Relaxed surfaces of La2Sc2O (P4/mmm)

Miller indices refer to the conventional cell with roughly a = 5.3 Å, c = 4.3 Å. A slab's termination, or an adsorbate's site, needn't be the most stable one. Unless it was free, the lattice is the bulk crystal's, which may come from another functional.

A (100) slab (6 La, 3 O and 6 Sc atoms), relaxed in r2SCAN with the first 5 atoms held:
15
Lattice="4.1931 0 0 0 5.3679 0 0 0 29.0597" pbc="T T F"
Sc 0 0 13.188
O 2.097 0 13.188
La 2.097 2.684 13.188
La 2.097 0 15.872
Sc 0 2.684 15.872
Sc 0 0 7.835
O 2.097 0 7.792
La 2.097 2.684 7.834
La 2.097 0 10.519
Sc 0 2.684 10.47
Sc 0 0 18.539
O 2.097 0 18.548
La 2.097 2.684 18.533
La 2.097 0 21.092
Sc 0 2.684 21.188

A (111) slab (24 La, 12 O and 24 Sc atoms), relaxed in r2SCAN:
60
Lattice="6.8115 0 0 1.6489 12.6069 0 0 0 32.524" pbc="T T F"
La 3.069 4.657 9.03
La 5.336 8.01 9.037
La 1.126 1.828 9.091
La 7.182 10.872 9.101
O 6.06 0.512 9.42
Sc 6.485 4.848 9.415
Sc 4.417 1.651 9.524
Sc 1.786 7.89 9.53
Sc 3.921 11.008 9.455
O 2.961 2.636 10.645
O 7.182 8.849 10.664
Sc 6.286 0.348 11.632
Sc 3.706 6.667 11.785
Sc 1.569 3.552 11.927
Sc 5.778 9.801 11.935
La 2.865 0.36 12.117
La 4.983 3.517 12.14
La 7.115 6.653 12.134
La 2.412 9.795 12.12
O 7.17 4.326 13.467
O 4.596 10.635 13.462
La 0.396 2.002 14.776
La 2.527 5.181 14.808
La 4.627 8.304 14.809
La 6.763 11.492 14.772
Sc 3.791 2.03 14.947
Sc 1.214 8.323 14.94
Sc 3.368 11.455 14.942
Sc 5.945 5.152 14.959
O 2.006 12.37 16.246
O 4.59 6.06 16.278
Sc 5.813 0.671 17.565
Sc 1.155 3.793 17.577
Sc 3.228 6.974 17.582
Sc 5.382 10.106 17.584
La 2.42 0.642 17.716
La 4.551 3.821 17.748
La 1.968 10.126 17.715
La 6.644 6.938 17.752
O 4.588 1.497 19.057
O 2 7.795 19.062
La 6.775 2.306 20.384
La 2.081 5.463 20.407
La 4.183 8.635 20.404
La 6.292 11.776 20.39
Sc 3.378 2.27 20.597
Sc 7.63 8.628 20.589
Sc 2.889 11.763 20.739
Sc 5.473 5.474 20.892
O 1.986 3.186 21.879
O 6.225 9.581 21.86
Sc 7.342 4.171 23
Sc 4.81 10.539 22.994
Sc 5.273 0.975 23.11
O 5.698 5.311 23.104
Sc 2.675 7.421 23.069
La 3.82 3.995 23.433
La 6.225 7.558 23.423
La 1.878 1.166 23.494
La 8.071 10.419 23.487

A (111) slab (32 La, 16 O and 32 Sc atoms), relaxed in r2SCAN:
80
Lattice="6.8115 0 0 1.6489 12.6069 0 0 0 38.152" pbc="T T F"
La 3.075 4.653 9.032
La 5.342 8 9.044
La 1.129 1.828 9.096
La 7.194 10.867 9.108
O 6.065 0.509 9.425
Sc 6.491 4.843 9.401
Sc 3.928 11.002 9.444
Sc 4.423 1.646 9.521
Sc 1.792 7.883 9.527
O 2.97 2.633 10.644
O 7.19 8.842 10.664
Sc 6.295 0.343 11.638
Sc 3.715 6.661 11.795
Sc 1.583 3.543 11.937
Sc 5.791 9.792 11.945
La 2.873 0.353 12.112
La 4.996 3.513 12.13
La 7.128 6.644 12.126
La 2.422 9.789 12.112
O 7.174 4.323 13.465
O 4.598 10.633 13.462
La 0.388 2.009 14.791
La 2.516 5.185 14.821
La 4.616 8.314 14.822
La 6.751 11.495 14.79
Sc 3.786 2.034 14.924
Sc 5.932 5.163 14.93
Sc 1.205 8.328 14.919
Sc 3.355 11.462 14.923
O 2.007 12.367 16.241
O 4.589 6.063 16.26
Sc 5.849 0.646 17.617
Sc 1.165 3.791 17.622
Sc 3.268 6.949 17.632
Sc 5.39 10.096 17.627
La 2.45 0.636 17.696
La 4.57 3.795 17.7
La 6.678 6.941 17.706
La 1.983 10.099 17.7
O 4.591 1.49 19.072
O 2.005 7.797 19.08
La 6.73 2.346 20.446
Sc 3.328 2.338 20.52
La 2.025 5.492 20.452
Sc 5.431 5.496 20.53
Sc 7.558 8.642 20.535
La 4.146 8.651 20.456
Sc 2.855 11.798 20.525
La 6.261 11.795 20.452
O 2.006 3.224 21.892
O 6.238 9.527 21.911
Sc 5.39 0.959 23.233
Sc 0.664 4.124 23.222
Sc 2.81 7.253 23.228
Sc 4.89 10.432 23.229
La 1.98 0.973 23.33
La 4.08 4.102 23.331
La 6.208 7.278 23.361
La 1.493 10.399 23.362
O 6.233 4.964 24.687
O 3.647 11.261 24.69
La 6.28 2.643 26.026
La 1.6 5.774 26.022
La 3.723 8.935 26.04
La 5.823 12.105 26.04
Sc 5.012 5.744 26.215
Sc 2.454 12.102 26.207
Sc 2.881 2.626 26.357
Sc 7.112 8.944 26.514
O 6.217 0.446 27.488
O 3.625 6.654 27.508
Sc 4.804 1.404 28.625
Sc 2.173 7.641 28.631
O 7.343 8.778 28.727
Sc 4.316 10.892 28.708
Sc 6.917 4.444 28.751
La 7.862 11.027 29.044
La 1.254 1.287 29.108
La 3.521 4.634 29.12
La 5.467 7.459 29.056

A (001) slab (8 La, 4 O and 8 Sc atoms), relaxed in r2SCAN with the first 10 atoms held:
20
Lattice="5.3679 0 0 0 5.3679 0 0 0 30.316" pbc="T T F"
Sc 0 0 12.013
Sc 2.684 2.684 12.013
O 0 0 14.11
La 2.684 0 14.11
La 0 2.684 14.11
Sc 0 0 16.206
Sc 2.684 2.684 16.206
O 0 0 18.303
La 2.684 0 18.303
La 0 2.684 18.303
Sc 2.684 2.684 7.806
Sc 0 0 7.913
O 0 0 9.9
La 2.684 0 9.888
La 0 2.684 9.888
Sc 0 0 20.425
Sc 2.684 2.684 20.366
O 0 0 22.488
La 2.684 0 22.468
La 0 2.684 22.468

A (111) slab (12 La, 6 O and 12 Sc atoms), relaxed in r2SCAN with the first 10 atoms held:
30
Lattice="6.8115 0 0 2.5813 6.3035 0 0 0 31.117" pbc="T T F"
O 2.94 1.973 13.448
Sc 1.649 1.107 14.855
La 5.055 1.107 14.855
La 2.94 4.258 14.855
Sc 6.345 4.258 14.855
O 0.358 0.24 16.262
Sc 3.764 2.526 17.669
La 7.17 2.526 17.669
La 5.055 5.678 17.669
Sc 8.46 5.678 17.669
La 5.624 1.723 9.072
La 3.725 4.551 9.072
Sc 2.336 1.568 9.406
O 8.687 5.83 9.501
Sc 7.035 4.721 9.567
O 5.558 3.73 10.634
Sc 8.891 5.967 11.712
Sc 4.166 2.796 11.943
La 7.589 2.802 12.101
La 5.469 5.961 12.101
O 7.17 4.812 19.061
La 4.614 0.825 20.441
La 2.512 3.958 20.441
Sc 5.934 3.983 20.54
Sc 1.215 0.815 20.721
O 4.557 3.058 21.851
Sc 3.174 2.13 23.06
Sc 7.884 5.291 23.13
La 6.418 2.258 23.432
La 4.522 5.083 23.432

A (310) slab (14 La, 7 O and 14 Sc atoms), relaxed in r2SCAN with the first 15 atoms held:
35
Lattice="4.1931 0 0 0 16.9748 0 0 0 28.3711" pbc="T T F"
Sc 0 5.092 12.064
Sc 0 13.58 12.064
O 2.097 13.58 12.064
La 2.097 2.546 12.912
La 2.097 11.034 12.912
Sc 0 0 13.761
Sc 0 8.487 13.761
O 2.097 8.487 13.761
La 2.097 5.941 14.61
La 2.097 14.429 14.61
Sc 0 3.395 15.459
O 2.097 3.395 15.459
Sc 0 11.882 15.459
La 2.097 0.849 16.307
La 2.097 9.336 16.307
La 2.097 0.873 7.955
Sc 0 15.327 8.719
La 2.097 4.109 9.52
La 2.097 12.773 9.642
O 2.097 1.717 10.327
Sc 0 10.224 10.375
Sc 0 1.628 10.454
La 2.097 7.672 11.31
La 2.097 16.102 11.255
Sc 0 6.824 17.147
O 2.097 15.177 17.106
Sc 0 15.355 17.217
La 2.097 4.264 17.951
La 2.097 12.757 17.97
Sc 0 1.793 18.83
Sc 0 10.234 18.836
O 2.097 10.262 18.855
La 2.097 7.646 19.691
O 2.097 5.357 20.434
Sc 0 5.035 20.458

A (311) slab (28 La, 14 O and 28 Sc atoms), relaxed in r2SCAN:
70
Lattice="11.3119 0 0 1.1228 13.5767 0 0 0 26.6541" pbc="T T F"
La 3.994 12.231 8.48
La 3.356 5.523 8.604
Sc 8.887 2.531 8.733
La 9.17 5.858 8.752
Sc 9.523 9.284 8.814
La 9.64 12.595 8.777
Sc 3.188 2.312 8.898
Sc 3.629 9.061 8.905
O 2.334 0.603 9.398
O 4.704 3.59 9.392
O 5.212 10.241 9.351
Sc 0.544 4.359 10.097
Sc 6.328 4.64 10.069
La 6.547 8.064 10.114
Sc 1.057 11.104 10.083
Sc 6.822 11.39 10.125
La 0.11 1.053 10.247
La 6.051 1.332 10.195
La 0.758 7.882 10.293
O 7.813 5.876 10.918
O 8.337 12.643 10.942
Sc 3.097 0.3 11.456
Sc 3.677 7.102 11.633
La 3.946 10.437 11.741
La 9.057 3.627 11.772
La 3.465 3.662 11.782
Sc 9.274 7.047 11.821
La 9.614 10.412 11.819
Sc 8.683 0.226 11.873
O 10.304 1.333 12.558
O 10.87 8.146 12.603
Sc 0.565 2.54 13.29
La 0.842 5.938 13.327
La 6.498 5.938 13.327
Sc 6.739 9.333 13.267
La 1.404 12.726 13.327
La 7.059 12.726 13.327
Sc 6.257 2.543 13.387
Sc 1.119 9.336 13.364
O 2.126 3.73 14.051
O 2.692 10.543 14.096
La 3.382 1.463 14.835
Sc 3.722 4.829 14.833
Sc 4.313 11.649 14.781
La 9.05 1.439 14.913
La 3.939 8.248 14.882
La 9.531 8.214 14.872
Sc 9.319 4.773 15.022
Sc 9.899 11.576 15.198
O 5.183 6 15.736
O 5.782 12.809 15.713
La 0.926 3.993 16.361
La 1.574 10.823 16.407
Sc 6.174 0.485 16.529
La 6.45 3.812 16.54
La 6.945 10.543 16.459
Sc 0.627 0.772 16.572
Sc 6.668 7.235 16.585
Sc 1.14 7.517 16.557
O 7.785 1.634 17.303
O 8.293 8.285 17.262
O 10.662 11.272 17.256
Sc 9.367 2.815 17.749
Sc 3.473 2.591 17.84
Sc 9.808 9.564 17.756
La 3.826 6.017 17.902
Sc 4.11 9.345 17.921
La 4.478 12.857 17.877
La 9.64 6.352 18.05
La 10.125 13.222 18.174

A (221) slab (12 La, 6 O and 12 Sc atoms), relaxed in r2SCAN with the first 10 atoms held:
30
Lattice="7.5914 0 0 3.7957 9.2053 0 0 0 25.1494" pbc="T T F"
O 3.796 4.165 11.278
La 5.694 8.768 11.278
La 9.489 8.768 11.278
Sc 3.796 6.075 12.142
Sc 7.591 6.075 12.142
La 1.898 3.382 13.007
La 5.694 3.382 13.007
O 3.796 7.985 13.007
Sc 3.796 0.69 13.871
Sc 7.591 0.69 13.871
La 2.005 1.218 7.987
La 5.586 1.218 7.987
O 7.591 5.717 8.465
Sc 7.591 7.66 8.719
Sc 3.796 7.823 8.686
La 5.685 4.856 9.395
La 9.498 4.856 9.395
O 3.796 0.398 9.587
Sc 7.591 2.198 10.47
Sc 3.796 2.22 10.583
La 5.658 7.189 14.673
La 9.525 7.189 14.673
O 7.591 2.59 14.77
Sc 7.591 4.529 15.63
Sc 3.796 4.552 15.664
O 7.591 6.478 16.192
La 1.806 1.755 16.428
La 5.786 1.755 16.428
Sc 3.796 8.212 17.21
Sc 7.591 8.005 17.316

A (311) slab (14 La, 7 O and 14 Sc atoms), relaxed in r2SCAN with the first 11 atoms held:
35
Lattice="6.8115 0 0 -0.9323 11.2734 0 0 0 26.6541" pbc="T T F"
O 4.589 10.17 11.754
La 0.824 0.35 12.54
Sc 4.23 0.35 12.54
La 0.358 5.987 12.54
Sc 3.764 5.987 12.54
O 2.94 1.803 13.327
Sc 1.649 3.256 14.114
La 5.055 3.256 14.114
Sc 1.183 8.892 14.114
La 4.589 8.892 14.114
O 0.358 4.709 14.9
La 0.977 3.068 7.907
Sc 4.155 2.86 8.194
O 2.985 4.47 8.647
Sc 2.231 0.402 9.436
La 5.1 5.844 9.355
Sc 1.691 5.901 9.411
La 4.61 11.16 9.383
O 0.356 7.211 10.232
Sc 6.257 2.972 10.819
La 2.523 8.742 11.005
Sc 5.968 8.694 11.01
La 2.932 3.155 11.076
Sc 6.228 0.531 15.584
La 2.501 6.183 15.632
Sc 5.924 6.211 15.633
La 2.896 0.577 15.747
O 4.652 7.609 16.486
La 0.273 3.475 17.167
Sc 3.235 9.005 17.253
Sc 3.645 3.632 17.361
La -0.164 9.102 17.397
O 1.762 10.283 17.451
Sc 1.434 6.17 18.598
La 4.771 6.327 18.69

A (212) slab (14 La, 7 O and 14 Sc atoms), relaxed in r2SCAN with the first 12 atoms held:
35
Lattice="6.8115 0 0 2.5813 11.2328 0 0 0 26.6938" pbc="T T F"
La 2.94 6.237 11.768
Sc 6.345 6.237 11.768
Sc 1.649 3.186 12.557
La 5.055 3.186 12.557
O 2.94 8.803 12.557
La 0.358 0.135 13.347
Sc 3.764 0.135 13.347
O 7.17 2.7 14.136
La 5.055 8.317 14.136
Sc 8.46 8.317 14.136
Sc 3.764 5.265 14.926
La 7.17 5.265 14.926
La 3.818 10.488 7.829
Sc 7.07 10.314 8.109
La 5.563 7.475 8.428
Sc 2.201 7.445 8.661
La 1.013 4.083 9.365
Sc 4.284 4.2 9.511
O 5.596 9.833 9.463
Sc 6.319 1.092 10.125
La 3.002 1.115 10.262
O 2.967 3.7 10.971
Sc 4.192 9.287 10.951
La 7.625 9.271 11.037
La 2.442 2.168 15.618
O 7.143 7.842 15.743
Sc 5.899 2.204 15.758
Sc 3.648 10.324 16.479
La 7.117 10.474 16.595
O 4.434 1.76 17.08
Sc 5.682 7.063 17.117
La 2.232 7.286 17.334
Sc 7.648 4.2 17.835
O 4.136 6.078 17.864
La 4.278 3.831 18.25

A (101) slab (20 La, 10 O and 20 Sc atoms), relaxed in r2SCAN:
50
Lattice="6.8115 0 0 0 10.7358 0 0 0 32.1623" pbc="T T F"
La 5.089 8.02 7.405
Sc 1.621 7.944 8.073
O 4.955 9.619 8.947
La 3.056 0.135 9.351
La 3.152 5.289 9.432
Sc 6.725 5.597 9.552
Sc 6.602 10.513 9.643
Sc 4.772 8.168 10.707
O 1.263 0.101 11.108
Sc 4.645 2.724 11.084
La 1.137 2.762 11.208
O 1.223 5.418 11.159
La 1.363 8.092 11.213
Sc 2.606 0.133 12.733
La 5.993 0.02 12.819
Sc 2.528 5.35 12.807
La 5.926 5.442 12.767
O 3.875 0.046 14.399
La 3.901 2.74 14.436
O 3.862 5.43 14.42
La 3.841 8.106 14.36
Sc 0.478 2.772 14.47
Sc 0.458 8.076 14.491
La 1.741 0.056 16.051
Sc 5.143 0.055 16.094
La 1.772 5.424 16.111
Sc 5.182 5.423 16.069
O 6.463 0.062 17.742
Sc 3.056 2.709 17.671
Sc 3.036 8.14 17.693
La 6.424 8.108 17.727
La 6.484 2.738 17.802
O 6.45 5.414 17.763
La 4.332 5.388 19.343
La 4.399 0.074 19.395
Sc 0.908 5.501 19.429
Sc 0.985 10.718 19.355
La 2.151 2.724 20.949
O 2.291 0.05 21.003
La 2.377 8.13 20.954
O 2.25 5.469 21.054
Sc 5.68 8.092 21.079
Sc 5.553 2.8 21.455
Sc 3.723 5.145 22.52
Sc 3.6 0.229 22.61
La 0.362 10.656 22.731
La 0.458 5.503 22.812
O 5.37 4.251 23.215
Sc 1.893 2.576 24.089
La 5.236 2.652 24.758

A (211) slab (24 La, 12 O and 24 Sc atoms), relaxed in r2SCAN with the first 26 atoms held:
60
Lattice="6.8115 0 0 3.2979 17.0285 0 0 0 28.14" pbc="T T F"
O 2.94 0.463 11.987
Sc 3.764 4.72 11.987
La 7.17 4.72 11.987
O 4.589 8.977 11.987
Sc 5.413 13.235 11.987
La 8.819 13.235 11.987
Sc 1.649 1.746 13.028
La 5.055 1.746 13.028
Sc 3.298 10.26 13.028
La 6.704 10.26 13.028
O 7.17 3.028 14.07
La 4.589 7.285 14.07
Sc 7.994 7.285 14.07
O 8.819 11.542 14.07
La 6.237 15.8 14.07
Sc 9.643 15.8 14.07
La 2.473 4.311 15.112
Sc 5.879 4.311 15.112
La 4.122 12.825 15.112
Sc 7.528 12.825 15.112
La 0.358 1.336 16.153
Sc 3.764 1.336 16.153
O 4.589 5.593 16.153
La 2.007 9.85 16.153
Sc 5.413 9.85 16.153
O 6.237 14.107 16.153
La 8.705 16.706 8.001
Sc 5.233 16.775 8.024
O 4.831 12.451 8.459
La 6.728 13.706 8.732
La 5.229 5.256 8.904
Sc 3.368 13.706 8.895
Sc 1.579 5.056 9.031
Sc 6.619 2.233 9.781
La 4.58 10.601 9.829
O 8.772 14.991 9.859
La 3.115 2.103 10.01
O 7.221 6.392 9.95
Sc 8.039 10.689 10.074
La 2.569 7.677 10.942
Sc 6.016 7.758 10.992
Sc 7.475 16.139 11.005
La 4.087 16.209 10.98
La 6.763 6.807 17.135
La 8.283 15.41 17.148
Sc 3.383 6.936 17.172
Sc 4.825 15.363 17.162
O 1.997 8.166 18.162
Sc 2.788 12.37 18.161
La 6.228 12.599 18.191
O 3.665 16.689 18.214
Sc 0.968 3.873 18.263
La 4.428 3.916 18.281
Sc 5.86 0.982 19.115
Sc 7.397 9.332 19.102
La 2.445 0.752 19.373
La 3.84 9.451 19.459
O 4.266 1.956 19.711
Sc 5.479 6.73 20.054
La 2.057 6.613 20.165
